Relaxed structures: amorphous SiO2/HfO2 with an oxide layer of 50% Ag and 50% Ta

Each slab has the added oxide between SiO2 below and HfO2 above. Learned potentials melted, quenched and relaxed it. DFT then relaxed only its middle, for up to 12 steps.

A slab (Ag4Hf24O108Si24Ta4), relaxed in r2SCAN:
164
Lattice="10.5 0 0 0 10.5 0 0 0 29" pbc="T T F"
O 2.121 7.28 5.24
O 0.8 4.905 5.256
O 3.674 9.359 5.545
O 4.831 1.484 5.649
O 0.813 2.128 5.601
O 10.127 7.461 5.611
O 3.021 3.514 5.716
Si 0.868 6.426 5.823
O 6.137 9.443 5.88
Si 1.425 3.586 6.004
O 0.05 10.174 6.014
Si 4.831 10.38 6.123
Si 3.241 7.932 6.211
Si 4.372 2.923 6.405
O 5.405 4.219 6.389
O 4.287 6.705 6.396
O 6.742 6.724 6.632
Si 9.913 8.779 6.564
Si 0.687 0.964 6.751
O 8.355 8.876 6.794
Si 6.857 8.357 6.876
Si 5.452 5.758 7.003
O 1.055 6.288 7.442
O 2.126 0.716 7.494
O 1.073 3.748 7.579
O 2.691 8.242 7.729
O 4.603 10.493 7.716
O 4.023 2.496 7.948
O 10.264 1.556 7.975
O 0.096 8.623 8.027
Si 3.498 0.993 8.346
Si 1.317 7.613 8.332
O 6.269 8.581 8.362
O 5.309 5.519 8.609
Si 0.381 2.865 8.734
O 6.664 0.629 8.894
O 9.544 3.647 9.301
Si 5.826 9.752 9.318
O 3.473 0.956 9.933
O 1.348 7.139 9.868
O 1.315 2.603 10.025
O 4.474 9.218 10.007
Si 5.223 5.854 10.21
Si 7.072 1.13 10.388
O 3.806 6.605 10.443
O 8.561 1.647 10.675
Si 8.94 3.274 10.768
O 6.475 6.699 10.777
Si 3.46 10.137 10.925
O 6.615 10.079 10.931
O 5.977 2.093 10.987
O 5.082 4.482 11.029
Si 2.324 6.419 10.996
O 2.001 9.619 11.102
O 1.918 4.863 11.161
O 7.631 4.02 11.282
Ag 10.243 8.086 11.267
Si 1.238 3.434 11.448
Si 6.124 3.524 11.813
O 10.145 3.576 11.793
O 8.318 8.335 11.881
Si 7.171 7.283 12.176
Ag 0.609 0.054 12.308
O 4.374 10.386 12.295
O 2.023 7.216 12.354
Si 5.899 9.794 12.48
O 1.801 2.595 12.707
O 5.916 8.233 12.781
O 7.56 6.135 13.232
O 5.887 3.302 13.335
O 6.786 0.215 13.452
O 0.018 6.004 13.496
O 9.908 1.3 13.566
Ag 4.172 1.938 13.819
Si 1.431 6.704 13.796
O 2.59 5.682 14.275
Ta 8.456 0.439 14.421
Ta 0.931 2.453 14.528
Hf 8.898 5.4 14.513
O 1.225 7.91 14.843
O 9.13 9.334 14.902
O 10.248 3.731 14.956
O 2.542 3.262 15.215
O 7.581 4.012 15.254
Si 3.03 4.788 15.546
O 4.673 4.84 15.596
O 1.128 1.018 15.716
O 5.335 1.874 15.905
O 8.265 1.254 15.993
O 9.015 6.683 15.981
Ta 6.073 3.64 16.204
Hf 10.417 8.448 16.222
O 2.302 5.343 16.855
Ag 4.951 6.754 17.029
O 1.5 9.096 17.449
O 6.808 4.894 17.641
O 9.767 10.012 17.632
Hf 1.278 0.661 17.74
O 4.225 3.31 17.704
Hf 5.063 1.155 17.83
O 6.761 2.471 17.824
O 3.302 0.263 17.915
O 10.235 2.02 17.881
O 10.272 7.355 17.93
O 6.802 7.583 17.932
O 6.662 10.419 17.911
Hf 8.416 1.116 18.134
O 10.184 4.931 18.178
Hf 8.405 6.312 18.155
Hf 1.518 6.269 18.448
O 3.352 7.272 18.46
O 1.868 2.418 19.058
Hf 10.443 3.415 19.333
Hf 2.99 9.007 19.263
Hf 6.822 8.963 19.342
Ta 3.525 3.396 19.433
Hf 6.767 3.789 19.416
Hf 10.222 8.861 19.424
O 8.512 2.574 19.594
O 8.54 7.734 19.665
O 4.839 2.053 19.758
O 1.714 4.816 19.82
O 4.913 9.652 19.759
O 1.28 10.328 19.777
O 8.451 10.293 19.822
O 4.905 4.78 19.87
O 8.184 5.138 19.853
O 1.358 7.726 19.886
O 3.189 3.771 21.499
O 6.686 3.773 21.501
O 10.188 3.767 21.503
O 3.188 9.019 21.515
O 6.686 9.02 21.515
O 10.187 9.016 21.514
O 3.189 1.045 21.703
O 6.691 1.045 21.705
O 10.189 1.04 21.707
O 3.188 6.297 21.7
O 6.693 6.297 21.705
O 10.19 6.295 21.701
Hf 1.439 5.183 21.985
Hf 4.939 5.185 21.985
Hf 8.441 5.183 21.988
Hf 1.44 10.431 21.999
Hf 4.939 10.432 21.999
Hf 8.438 10.43 22.001
Hf 3.19 2.521 23.084
Hf 6.689 2.521 23.086
Hf 10.19 2.516 23.087
Hf 3.189 7.764 23.094
Hf 6.691 7.766 23.096
Hf 10.191 7.763 23.094
O 1.44 1.373 23.517
O 4.939 1.374 23.515
O 8.439 1.372 23.52
O 1.442 3.811 23.456
O 4.935 3.813 23.456
O 8.435 3.81 23.458
O 1.438 6.617 23.516
O 4.939 6.618 23.514
O 8.444 6.617 23.519
O 1.439 9.058 23.47
O 4.938 9.058 23.47
O 8.434 9.057 23.472

A slab (Ag4Hf24O108Si24Ta4), relaxed in r2SCAN:
164
Lattice="10.5 0 0 0 10.5 0 0 0 29" pbc="T T F"
O 8.537 1.519 5.166
O 7.627 9.33 5.202
O 7.318 6.586 5.268
O 8.149 4.062 5.441
O 9.685 7.836 5.398
O 0.241 3.421 5.509
O 1.026 5.926 5.672
Si 9.214 2.897 5.825
O 5.529 4.662 5.813
Si 8.112 7.9 5.832
Si 7.677 0.293 5.897
Si 7.079 5.138 6.003
O 2.837 4.144 6.06
O 6.146 0.677 6.33
Si 1.261 4.443 6.31
Si 0.442 7.311 6.251
O 1.574 8.473 6.517
Si 4.309 4.074 6.739
O 4.557 2.524 7.051
O 8.451 0.153 7.315
O 9.367 2.627 7.423
O 7.882 7.853 7.453
Si 5.653 1.527 7.65
O 7.405 5.312 7.594
O 10.353 6.924 7.702
O 3.285 7.091 7.814
O 0.984 4.418 7.93
Si 2.449 8.462 7.9
Si 8.473 1.536 8.183
O 4.376 4.827 8.173
O 3.362 9.729 8.248
O 7.002 2.208 8.253
Si 7.291 6.694 8.443
O 5.745 7.101 8.591
Si 4.351 6.326 8.749
O 5.139 0.769 8.966
O 1.454 8.441 9.147
Si 0.097 7.597 9.196
Si 0.448 4.554 9.454
O 9.074 0.945 9.577
Si 4.117 10.214 9.611
O 9.396 4.252 9.729
O 8.169 6.467 9.747
O 9.593 8.686 9.803
O 0.76 6.195 10.025
O 3.657 6.33 10.203
O 6.693 4.25 10.263
Si 8.079 4.939 10.429
O 4.874 9.017 10.411
Si 8.894 10.048 10.419
O 1.311 3.679 10.469
O 7.324 9.677 10.468
O 3.168 0.485 10.658
Ag 4.954 3.487 11.113
Si 2.339 6.553 11.128
Si 6.193 8.985 11.386
O 2.036 7.926 11.774
O 6.697 7.504 11.874
O 9.372 10.351 11.903
O 3.064 2.715 12.037
O 8.401 5.343 11.976
Si 2.734 1.084 12.094
Si 1.787 3.799 12.056
O 2.416 5.297 12.119
O 1.174 0.899 12.34
Si 7.857 6.702 12.709
O 5.847 9.825 12.71
O 9.172 7.608 12.932
Si 10.345 0.332 13.109
O 0.785 3.602 13.228
O 3.56 0.496 13.34
Ag 9.11 3.628 13.627
Ag 2.892 8.197 13.712
O 0.334 9.455 13.865
O 9.63 1.325 14.122
O 7.248 6.157 14.093
Si 10.053 8.09 14.216
Ta 5.013 10.299 14.39
O 0.724 6.987 14.589
O 6.936 10.324 14.987
O 7.459 3.573 15.246
O 4.278 8.852 15.302
Ag 0.634 2.449 15.409
O 5.067 1.347 15.498
O 9.06 8.219 15.457
O 5.116 4.796 15.802
Ta 6.83 5.38 15.788
Hf 7.084 1.728 15.899
O 2.189 4.341 16.048
Ta 1.106 5.853 16.086
O 9.975 4.908 16.274
O 6.398 7.333 16.354
Hf 7.537 8.989 16.471
O 2.889 6.681 16.711
O 8.593 0.757 16.878
Hf 3.779 4.725 17.321
Hf 4.358 8.102 17.372
O 5.768 9.691 17.524
O 7.521 5.114 17.55
O 6.297 2.131 17.686
O 3.243 9.847 17.731
O 0.731 2.473 17.847
O 3.623 2.729 17.925
O 0.627 6.277 17.923
O 0.457 10.096 17.96
O 8.483 8.673 18.14
Hf 4.569 0.883 18.207
O 4.976 6.25 18.213
Ta 9.9 1.099 18.287
Hf 9.574 4.85 18.337
O 8.862 2.956 18.737
O 2.856 4.743 19.173
O 3.038 7.92 19.246
Hf 6.726 6.081 19.327
Hf 1.894 9.736 19.341
Hf 2.021 2.764 19.388
O 8.703 6.213 19.427
Hf 7.09 2.442 19.528
O 8.42 0.539 19.583
O 3.024 0.957 19.627
Hf 1.774 6.429 19.576
O 5.682 1.034 19.941
O 6.128 4.25 19.94
O 0.474 4.454 19.933
O 0.529 1.053 20.014
O 6.479 8.005 19.964
O 0.49 8.092 20.049
Hf 8.295 9.041 19.958
O 1.818 2.679 21.637
O 7.066 2.683 21.616
O 1.816 6.183 21.64
O 7.064 6.188 21.619
O 1.818 9.685 21.638
O 7.063 9.694 21.615
O 4.536 2.686 21.82
O 9.791 2.68 21.824
O 4.534 6.187 21.816
O 9.791 6.184 21.827
O 4.534 9.687 21.818
O 9.79 9.683 21.822
Hf 0.408 0.932 22.119
Hf 5.653 0.937 22.099
Hf 0.405 4.432 22.121
Hf 5.652 4.437 22.1
Hf 0.407 7.935 22.121
Hf 5.651 7.938 22.097
Hf 3.073 2.683 23.219
Hf 8.313 2.681 23.205
Hf 3.073 6.184 23.219
Hf 8.314 6.185 23.206
Hf 3.073 9.684 23.22
Hf 8.314 9.685 23.203
O 1.777 0.936 23.596
O 4.222 0.933 23.636
O 7.021 0.941 23.575
O 9.463 0.931 23.638
O 1.776 4.434 23.596
O 4.22 4.436 23.634
O 7.02 4.439 23.573
O 9.46 4.431 23.637
O 1.777 7.936 23.596
O 4.221 7.934 23.635
O 7.021 7.944 23.569
O 9.461 7.935 23.639

A slab (Ag4Hf24O108Si24Ta4), relaxed in r2SCAN:
164
Lattice="10.5 0 0 0 10.5 0 0 0 29" pbc="T T F"
O 0.289 7.352 5.277
O 8.168 8.371 5.276
O 7.539 0.433 5.435
O 5.524 9.154 5.407
O 8.546 5.795 5.485
O 2.95 8.216 5.482
O 7.878 3.098 5.811
Si 9.219 7.242 5.81
Si 7.068 9.426 5.877
O 3.415 0.221 6.138
Si 4.06 9.236 6.136
O 9.895 1.526 6.204
O 10.325 4.081 6.182
Si 1.636 7.568 6.203
Si 8.265 1.59 6.312
O 1.94 2.366 6.33
Si 8.732 4.411 6.303
Si 0.412 2.685 6.747
O 2.099 6.208 6.976
Si 2.875 1.327 7.181
O 9.375 7.399 7.427
O 1.203 8.597 7.393
O 7.112 9.356 7.509
O 4.313 8.902 7.688
O 4.19 2.051 7.827
O 8.316 4.594 7.847
O 7.849 1.303 7.891
O 9.588 9.929 8.141
Si 10.303 8.498 8.191
O 1.874 0.763 8.371
O 0.317 2.795 8.376
O 5.764 4.244 8.376
O 3.12 4.274 8.401
Si 2.657 5.803 8.451
Si 8.041 10.284 8.477
Si 4.426 3.384 8.73
O 3.954 6.67 8.907
Si 7.151 4.873 8.951
Si 3.958 8.26 9.118
Si 0.989 1.686 9.388
O 7.065 6.373 9.36
O 1.471 6.107 9.494
O 10.457 8.141 9.787
O 2.499 8.593 9.768
O 8.028 10.432 10.147
O 7.384 3.811 10.181
O 0.049 0.695 10.256
O 4.406 3.035 10.314
Si 1.383 7.533 10.276
O 4.977 8.709 10.275
O 1.869 2.421 10.532
Ag 7.633 7.807 10.724
Si 9.209 0.651 11.145
Si 3.087 3.175 11.24
O 8.917 2.205 11.48
Si 7.877 3.441 11.616
O 2.679 4.692 11.579
O 1.626 7.195 11.832
Ag 6.134 0.662 11.885
Si 4.914 8.457 11.895
O 6.371 9.008 12.344
O 8.431 4.693 12.438
O 4.541 6.984 12.438
Si 1.849 5.731 12.513
O 3.582 2.456 12.621
O 6.727 2.775 12.635
O 3.779 9.46 12.56
O 9.328 10.411 12.588
O 0.362 5.225 12.813
Ag 7.498 7.594 13.511
O 2.619 5.781 13.942
Ta 9.459 4.95 14.069
Si 9.063 0.097 14.245
Si 7.16 2.478 14.216
Si 3.655 9.548 14.181
O 7.641 0.951 14.315
Ta 4.065 2.193 14.398
O 6.137 5.71 14.359
Ta 4.531 6.47 14.404
O 4.489 0.416 14.56
O 8.36 3.427 14.731
O 8.9 6.494 14.85
O 2.198 9.778 14.76
O 4.463 8.324 14.884
O 8.842 9.149 14.901
O 10.219 0.968 15.016
O 5.768 2.81 15.014
O 2.567 2.567 15.266
O 0.338 4.309 15.272
O 3.884 5.668 16.012
O 1.302 7.47 16.008
Hf 1.897 5.618 16.151
Hf 0.598 2.391 16.255
Ag 7.202 4.464 16.45
Hf 1.315 9.36 16.51
Hf 8.384 7.902 16.569
O 6.972 9.17 17.105
O 6.912 6.561 17.223
O 1.624 0.918 17.252
O 1.786 3.866 17.301
O 9.914 9.279 17.322
O 9.735 6.276 17.364
O 9.724 2.707 17.634
O 5.897 1.031 18.065
O 2.497 9.105 18.118
O 2.312 6.153 18.183
O 5.905 4.154 18.353
Hf 6.088 9.697 18.734
Hf 6.139 6.029 18.938
O 4.947 7.828 18.975
O 8.35 7.818 19.028
Hf 2.48 0.888 19.13
Hf 2.466 4.148 19.111
O 3.732 2.571 19.154
Ta 9.669 6.4 19.171
Hf 5.903 2.456 19.342
Hf 2.95 7.561 19.32
Hf 9.618 9.42 19.273
O 1.199 2.516 19.588
Hf 9.701 2.987 19.56
O 0.448 7.789 19.556
O 0.43 4.914 19.74
O 8.022 5.333 19.735
O 7.823 2.573 19.779
O 4.124 5.397 19.807
O 7.793 10.227 19.766
O 4.204 10.395 19.79
O 0.73 10.479 19.818
O 2.522 1.342 21.4
O 6.019 1.339 21.398
O 9.522 1.337 21.398
O 2.514 6.59 21.394
O 6.021 6.588 21.396
O 9.524 6.587 21.396
O 2.52 4.064 21.59
O 6.022 4.062 21.59
O 9.521 4.059 21.585
O 2.522 9.316 21.591
O 6.021 9.312 21.588
O 9.521 9.311 21.587
Hf 0.77 5.181 21.878
Hf 4.271 5.179 21.878
Hf 7.773 5.179 21.879
Hf 0.772 10.432 21.881
Hf 4.272 10.432 21.882
Hf 7.772 10.429 21.881
Hf 2.52 2.596 22.983
Hf 6.021 2.594 22.981
Hf 9.521 2.595 22.98
Hf 2.519 7.844 22.979
Hf 6.02 7.844 22.978
Hf 9.521 7.844 22.979
O 4.267 6.554 23.346
O 7.773 6.553 23.348
O 0.771 1.304 23.354
O 4.272 1.305 23.355
O 7.77 1.303 23.35
O 0.769 3.746 23.407
O 4.27 3.746 23.408
O 7.772 3.745 23.409
O 0.77 6.553 23.352
O 0.77 8.995 23.408
O 4.271 8.994 23.408
O 7.77 8.994 23.407

A slab (Ag4Hf24O108Si24Ta4), relaxed in r2SCAN:
164
Lattice="10.5 0 0 0 10.5 0 0 0 29" pbc="T T F"
O 8.62 4.161 5.187
O 0.747 5.16 5.345
O 5.714 4.137 5.379
O 2.702 7.331 5.472
O 5.277 7.773 5.658
O 3.892 2.138 5.807
O 7.341 6.293 5.796
Si 7.195 4.681 5.857
Si 10.064 4.243 6.006
O 3.81 9.864 5.984
O 3.202 4.806 6.095
Si 2.022 5.938 6.061
Si 4.367 3.67 6.229
Si 3.845 8.242 6.226
O 0.061 2.708 6.355
O 7.486 8.92 6.444
Si 6.628 7.547 6.512
O 9.301 0.423 6.625
Si 3.911 0.792 6.765
Si 8.727 9.537 7.276
O 7.202 4.192 7.395
O 1.394 6.51 7.444
O 9.757 8.275 7.358
Si 9.943 1.676 7.48
O 9.688 4.899 7.458
O 2.667 0.768 7.775
O 5.21 1.019 7.761
O 4.679 3.568 7.819
O 3.847 7.892 7.83
O 6.277 7.185 8.079
Si 0.535 7.675 8.165
Si 8.517 4.153 8.315
O 8.979 2.593 8.431
O 1.433 8.998 8.408
O 0.371 0.977 8.611
Si 5.148 2.332 8.747
O 8.257 10.079 8.726
Si 1.675 0.043 8.812
Si 4.896 7.31 8.937
O 6.49 2.676 9.641
O 8.347 5.072 9.611
O 0.209 7.018 9.598
O 4.925 8.729 9.691
O 4.042 2.027 9.939
O 4.691 6.105 9.956
O 2.209 0.155 10.313
Si 8.102 10.035 10.386
O 8.127 1.08 10.915
Si 3.398 0.998 11.023
Si 0.849 6.437 10.966
O 2.439 6.37 11.025
O 9.267 9.091 11.007
Si 7.245 2.438 11.085
Si 8.881 5.081 11.135
O 0.03 5.018 11.2
Si 5.234 9.072 11.2
O 6.828 9.359 11.19
Si 4.021 6.343 11.448
O 8.178 3.685 11.647
O 4.488 10.428 11.565
O 8.51 6.533 11.846
O 4.665 7.772 12.032
O 6.11 2.258 12.23
O 0.429 7.45 12.15
Si 9.385 7.94 12.166
O 2.81 1.641 12.382
O 4.24 5.167 12.465
Ag 2.29 3.99 12.951
O 9.168 8.582 13.624
Si 5.637 2.088 13.758
O 5.122 0.582 14.107
Ag 5.485 5.178 14.143
O 4.259 2.813 14.209
Ta 3.07 1.15 14.338
O 0.862 5.011 14.417
O 2.891 9.767 14.401
O 1.19 1.705 14.5
Ag 6.274 9.458 14.633
O 6.865 2.477 14.725
O 9.558 2.996 15.34
O 0.931 7.825 15.444
O 7.52 7.952 15.436
O 4.751 7.415 15.496
Si 0.046 1.698 15.603
Hf 9.424 8.621 15.57
O 9.76 0.249 15.718
Hf 2.993 8.248 15.666
O 6.786 4.966 15.879
Ta 0.806 5.867 15.945
Ta 7.865 3.32 16.091
O 3.119 1.324 16.232
O 9.526 6.551 16.408
O 2.666 6.154 16.457
Hf 6.372 6.905 16.567
Ag 5.979 0.332 17.179
O 0.511 1.84 17.209
O 7.849 1.756 17.177
O 3.196 9.193 17.338
O 8.504 9.251 17.51
O 0.691 4.618 17.596
O 8.306 4.195 17.79
Hf 2.364 0.598 17.896
O 5.853 8.425 17.904
O 0.64 9.899 17.928
Hf 9.414 0.515 18.008
O 3.94 4.157 18.11
O 7.514 6.652 18.318
Ta 2.794 5.649 18.388
Hf 9.428 5.939 18.422
O 1.034 6.923 18.47
O 4.205 0.637 18.727
O 3.828 6.98 19.049
O 6.236 1.895 19.246
Hf 4.337 9.033 19.208
O 2.283 2.135 19.291
Hf 0.626 3.256 19.289
Hf 7.646 8.499 19.259
O 9.479 2.045 19.392
Hf 4.457 2.747 19.486
Hf 7.635 3.203 19.475
Hf 0.584 8.587 19.478
O 9.382 7.416 19.74
O 9.341 9.896 19.825
O 5.961 4.298 19.932
O 9.545 4.581 19.93
O 2.102 4.715 19.912
O 2.374 9.602 19.873
O 6.081 9.629 20.007
O 0.687 3.316 21.544
O 4.186 3.321 21.541
O 7.694 3.316 21.544
O 4.189 8.57 21.549
O 0.691 8.565 21.552
O 7.698 8.565 21.552
O 0.686 0.593 21.747
O 4.188 0.595 21.741
O 7.691 0.591 21.746
O 0.689 5.844 21.745
O 4.19 5.848 21.737
O 7.691 5.844 21.741
Hf 2.44 4.733 22.025
Hf 5.939 4.734 22.025
Hf 9.44 4.731 22.029
Hf 2.437 9.982 22.034
Hf 5.938 9.982 22.033
Hf 9.44 9.979 22.038
Hf 0.687 2.071 23.132
Hf 4.187 2.071 23.126
Hf 7.688 2.068 23.13
Hf 0.69 7.316 23.136
Hf 4.191 7.317 23.131
Hf 7.693 7.315 23.135
O 2.437 3.366 23.5
O 5.936 3.365 23.496
O 9.438 3.364 23.505
O 2.438 8.613 23.508
O 5.941 8.613 23.505
O 9.443 8.611 23.514
O 2.438 0.925 23.556
O 5.936 0.924 23.554
O 9.436 0.923 23.56
O 2.443 6.171 23.553
O 5.94 6.171 23.552
O 9.439 6.169 23.557

A slab (Ag4Hf24O108Si24Ta4), relaxed in r2SCAN:
164
Lattice="10.5 0 0 0 10.5 0 0 0 29" pbc="T T F"
O 6.755 5.609 5.195
O 3.919 6.022 5.185
O 9.316 6.219 5.202
O 10.026 8.776 5.201
O 8.464 3.611 5.369
O 1.366 6.71 5.368
O 8.96 0.891 5.584
Si 8.218 5.173 5.768
Si 10.4 7.28 5.769
O 2.693 2.35 5.882
O 5.055 3.831 5.936
Si 5.292 5.45 5.868
O 0.951 0.298 6.049
Si 9.948 10.167 6.052
Si 2.692 6.386 6.219
Si 8.991 2.382 6.288
O 4.995 1.237 6.576
Si 1.38 1.749 6.647
Si 4.161 2.634 6.554
O 0.071 2.704 6.561
O 3.12 7.67 7.113
O 5.401 6.365 7.235
O 5.299 9.043 7.188
O 2.547 5.173 7.312
O 8.339 5.241 7.387
O 10.437 7.407 7.4
O 9.418 9.768 7.55
O 8.08 2.36 7.642
Si 5.199 0.071 7.702
Si 4.609 7.704 7.77
O 3.86 3.095 8.076
O 1.715 1.569 8.211
O 6.625 0.3 8.41
Si 9.597 8.398 8.4
Si 3.162 4.442 8.64
O 1.539 9.456 8.586
O 3.906 0.121 8.681
O 8.208 7.57 8.669
Si 8.342 5.941 8.828
Si 2.332 0.245 8.992
Si 7.57 1.484 8.981
O 6.896 5.525 9.433
O 4.944 7.579 9.372
O 4.304 5.126 9.515
O 1.958 4.166 9.7
O 8.893 0.909 9.793
O 9.559 5.528 9.777
Ag 0.118 2.639 9.88
Si 5.487 6.123 9.916
Ag 1.9 7.873 9.856
O 9.869 8.92 9.928
O 6.711 2.244 10.179
O 2.273 0.729 10.517
Si 9.422 10.185 10.807
Si 1.899 4.851 11.234
O 2.274 6.374 11.178
Si 9.603 5.564 11.453
O 5.698 6.155 11.526
O 0.087 0.298 11.731
O 4.448 1.929 11.719
Si 6.04 2.234 11.688
O 0.359 4.513 11.695
O 8.213 4.846 11.838
O 8.259 9.774 11.836
Si 1.716 0.321 11.977
O 2.941 4.043 12.156
O 9.662 6.944 12.163
Ag 3.776 7.795 12.258
O 6.129 3.684 12.419
Si 6.747 5.178 12.371
O 6.667 1.083 12.643
Si 3.321 2.589 12.692
O 2.378 9.548 12.661
O 2.002 1.672 12.857
Ag 0.854 8.022 12.924
Si 7.508 10.304 13.154
O 6.816 6.005 13.751
O 6.768 8.996 13.779
O 2.266 6.242 14.107
O 3.894 2.789 14.218
O 8.435 0.363 14.396
Ta 6.473 7.464 14.93
O 4.666 7.472 14.972
Ta 2.995 6.534 15.646
Ta 4.149 3.086 16.019
Ta 9.2 0.294 16.121
O 4.386 4.98 16.114
O 10.042 9.159 16.081
O 10.496 1.598 16.155
O 5.724 2.141 16.291
O 6.906 6.095 16.279
O 2.188 8.138 16.277
O 6.816 8.674 16.494
O 1.818 5.422 16.76
O 2.648 2.385 16.896
O 7.922 0.759 17.546
Hf 0.914 8.77 17.607
Hf 6.04 5.363 17.791
Hf 1.063 1.732 17.963
O 4.649 7.051 17.976
O 9.995 7.13 18.009
O 10.287 0.066 18.125
O 4.84 3.542 18.112
Hf 6.047 8.638 18.242
O 5.248 0.089 18.29
Hf 6.31 1.931 18.275
O 0.051 3.577 18.268
O 2.245 10.257 18.278
O 7.42 3.874 18.369
Hf 0.796 5.543 18.355
O 7.034 6.754 18.923
O 1.811 7.433 18.938
O 7.594 9.099 19.451
Hf 3.678 0.218 19.567
Hf 8.886 0.169 19.594
O 2.423 1.97 19.563
Hf 8.973 3.45 19.608
O 2.315 5.081 19.616
Hf 8.821 7.32 19.624
Hf 3.625 3.56 19.704
Hf 3.553 6.905 19.663
O 7.662 1.804 19.847
O 9.762 5.394 20.042
O 4.511 8.783 20.033
O 10.187 1.811 20.08
O 4.936 1.874 20.098
O 4.854 5.311 20.11
O 10.047 8.897 20.147
O 3.65 0.093 21.756
O 8.901 0.098 21.754
O 3.654 3.594 21.756
O 8.904 3.599 21.755
O 3.656 7.099 21.759
O 8.907 7.091 21.757
O 0.925 0.093 21.95
O 6.175 0.094 21.953
O 0.929 3.594 21.952
O 6.179 3.595 21.95
O 0.934 7.093 21.95
O 6.181 7.092 21.952
Hf 5.061 1.845 22.24
Hf 10.311 1.844 22.237
Hf 5.065 5.343 22.241
Hf 10.313 5.345 22.24
Hf 5.062 8.842 22.241
Hf 10.314 8.842 22.236
Hf 2.396 0.092 23.339
Hf 7.646 0.094 23.338
Hf 2.397 3.591 23.34
Hf 7.648 3.594 23.34
Hf 2.4 7.092 23.341
Hf 7.65 7.093 23.34
O 3.688 1.843 23.709
O 8.938 1.846 23.706
O 3.691 5.341 23.709
O 8.942 5.343 23.712
O 3.691 8.845 23.714
O 8.94 8.846 23.704
O 1.247 1.841 23.766
O 6.498 1.845 23.767
O 1.25 5.344 23.77
O 6.501 5.343 23.769
O 1.249 8.842 23.766
O 6.5 8.842 23.767

A slab (Ag4Hf24O108Si24Ta4), relaxed in r2SCAN:
164
Lattice="10.5 0 0 0 10.5 0 0 0 29" pbc="T T F"
O 10.09 9.16 5.114
O 9.346 1.275 5.198
O 10.116 6.56 5.184
O 9.196 4.045 5.33
O 2.081 8.043 5.423
Si 0.441 7.893 5.695
O 7.469 5.895 5.864
Si 9.2 10.285 5.89
Si 9.087 5.543 5.975
O 4.703 9.292 6.014
O 7.614 9.796 5.986
Si 9.341 2.633 6.119
O 5.853 1.203 6.18
O 4.55 5.86 6.171
Si 3.198 8.731 6.496
Si 6.062 10.117 6.525
O 5.995 3.833 6.641
Si 6.083 5.442 6.637
O 0.166 2.857 7.021
Si 6.465 2.39 7.123
O 8.076 2.392 7.099
O 2.293 9.936 7.09
O 0.282 7.858 7.337
O 10.027 10.475 7.295
O 1.754 5.787 7.438
Si 3.392 6.002 7.372
O 9.614 5.577 7.552
O 3.493 7.612 7.648
Si 1.002 10.329 7.99
O 6.267 6.156 8.08
Si 0.398 6.431 8.147
O 6.15 9.936 8.142
O 3.85 4.76 8.342
O 1.461 1.271 8.571
O 6.029 2.026 8.641
Si 0.568 2.601 8.563
O 1.461 3.781 9.183
Si 6.185 0.554 9.339
O 9.681 2.349 9.341
O 0.833 9.427 9.299
Si 2.965 4.181 9.632
Si 6.842 6.346 9.591
O 0.263 6.559 9.731
O 8.219 7.261 9.732
O 7.646 0.623 10.11
O 4.856 0.171 10.202
O 3.688 2.896 10.301
O 7.101 4.867 10.268
O 5.646 7.146 10.364
Si 8.962 1.538 10.54
Si 9.586 7.216 10.663
O 2.779 5.26 10.842
Si 0.666 9.816 10.851
O 10.17 0.589 11.139
O 10.266 8.536 11.362
O 2.241 9.998 11.352
O 8.456 2.766 11.482
Si 7.232 3.828 11.542
Si 3.876 10.284 11.467
O 5.938 2.863 11.638
Si 4.353 2.645 11.766
O 9.162 6.296 11.907
Si 5.322 7.507 11.919
O 4.593 8.957 12.084
O 3.986 1.168 12.341
Si 3.2 5.274 12.422
O 4.34 6.393 12.533
O 6.766 7.396 12.67
O 3.8 3.785 12.791
O 7.326 4.773 12.867
Si 7.93 6.285 12.971
O 2.019 5.503 13.509
O 8.571 6.691 14.376
O 1.179 2.879 14.492
Ag 9.35 9.351 14.639
O 8.923 1.13 14.662
Ta 1.505 4.499 15.094
Ag 1.077 0.893 15.203
O 4.321 7.088 15.211
Ag 4.852 3.156 15.307
Ag 2.485 8.233 15.429
O 10.343 5.084 15.896
O 0.773 9.422 15.884
O 3.018 4.203 16.14
O 6.908 5.256 16.128
O 6.719 2.595 16.207
Ta 8.261 1.442 16.303
Ta 8.76 6.252 16.258
Ta 5.524 6.628 16.469
O 7.146 7.675 16.642
O 7.233 10.415 16.668
O 9.732 7.644 16.842
O 8.816 3.185 17.338
O 9.593 0.71 17.617
O 4.953 5.373 17.855
O 4.939 7.907 17.877
Hf 0.109 9.246 17.893
O 1.486 2.76 18.036
Hf 6.855 3.815 17.953
O 1.835 7.965 18.016
O 1.821 0.004 18.129
O 8.605 5.545 18.125
Hf 6.688 9.204 18.143
O 4.966 10.46 18.147
O 5.012 2.902 18.158
O 1.523 5.229 18.176
Hf 3.202 3.877 18.351
Hf 10.344 3.922 18.469
Hf 3.35 9.204 18.591
O 8.621 9.213 18.736
O 7.169 2.192 19.174
Hf 8.71 0.786 19.565
Hf 1.523 1.333 19.599
Hf 5.147 1.367 19.564
Hf 1.644 6.619 19.586
O 6.811 7.597 19.616
O 10.442 7.73 19.6
Hf 5.132 6.445 19.671
Hf 8.699 6.827 19.728
O 3.284 2.399 19.796
O 10.157 2.396 19.754
O 6.67 4.991 19.955
O 3.397 5.111 20.011
O 3.442 7.678 19.961
O 6.778 10.389 20.026
O 10.264 5.2 20.092
O 0.007 10.366 20.064
O 3.371 10.428 20.157
O 1.599 1.028 21.719
O 5.111 1.023 21.723
O 8.611 1.027 21.721
O 1.594 6.276 21.716
O 5.11 6.272 21.718
O 8.598 6.278 21.719
O 5.102 3.746 21.907
O 1.599 3.752 21.91
O 8.6 3.751 21.912
O 1.605 9.002 21.905
O 5.107 8.999 21.911
O 8.606 9.001 21.916
Hf 3.351 4.866 22.197
Hf 6.851 4.87 22.202
Hf 10.349 4.87 22.2
Hf 3.356 10.118 22.203
Hf 6.858 10.118 22.205
Hf 10.355 10.122 22.203
Hf 1.6 2.285 23.301
Hf 5.103 2.285 23.302
Hf 8.603 2.285 23.302
Hf 1.602 7.536 23.296
Hf 5.105 7.532 23.299
Hf 8.604 7.532 23.303
O 3.353 0.993 23.67
O 6.859 0.994 23.674
O 10.356 0.994 23.677
O 3.352 3.434 23.727
O 6.849 3.436 23.731
O 10.35 3.437 23.729
O 3.352 6.243 23.662
O 6.853 6.243 23.675
O 10.349 6.244 23.672
O 3.353 8.683 23.728
O 6.853 8.684 23.733
O 10.358 8.685 23.729
